Relaxed crystal structures

SrTiN2 (P4/nmm), relaxed in r2SCANh:
{"group": "P4/nmm", "origin": 2, "cell": {"a": 3.871, "c": 7.693}, "sites": [["Sr", "2c", 0.25, 0.25, 0.3382], ["Ti", "2c", 0.25, 0.25, 0.913], ["N", "2a", 0.75, 0.25, 0], ["N", "2c", 0.25, 0.25, 0.6769]]}

Ti2CuN (Cmcm), relaxed in r2SCAN:
{"group": "Cmcm", "cell": {"a": 2.963, "b": 15.601, "c": 4.159}, "sites": [["Ti", "4c", 0, 0.104, 0.25], ["Ti", "4c", 0, 0.2886, 0.25], ["Cu", "4c", 0, 0.4586, 0.25], ["N", "4c", 0, 0.6967, 0.25]]}
